Relaxed structures from a DFT study of the gas-phase protolysis AlH(CH3)2 + HCOOH → Al(HCOO)(CH3)2 + H2

They can include metastable forms and fragments. Learned potentials proposed many of the starting structures.

A free molecule (1 Al, 3 C, 7 H and 2 O atoms, singlet), relaxed in ωB97X-D3(BJ):
13
pbc="F F F"
Al 0.048 0.02 0.009
C 0.655 1.396 -1.221
H 1.585 1.095 -1.734
H -0.093 1.619 -2
H 0.874 2.34 -0.693
C 1.033 -0.687 1.527
H 1.989 -1.139 1.212
H 1.281 0.108 2.252
H 0.466 -1.461 2.07
O -1.849 0.171 0.383
C -2.004 -0.842 -0.364
H -3.008 -1.262 -0.547
O -0.976 -1.357 -0.895

The reactants' complex (1 Al, 3 C, 9 H and 2 O atoms, singlet), relaxed in ωB97X-D3(BJ):
15
pbc="F F F"
Al 0.241 0.122 -0.384
C 2.136 -0.023 0.075
H 2.377 -0.977 0.574
H 2.456 0.791 0.749
H 2.773 0.037 -0.825
C -0.593 1.747 -1.082
H -0.367 2.624 -0.451
H -0.23 1.98 -2.098
H -1.692 1.662 -1.146
H -0.337 -1.255 -1.129
O -0.688 -0.205 1.308
C -1.41 -1.193 1.505
H -1.91 -1.327 2.479
O -1.644 -2.121 0.642
H -1.112 -1.861 -0.218
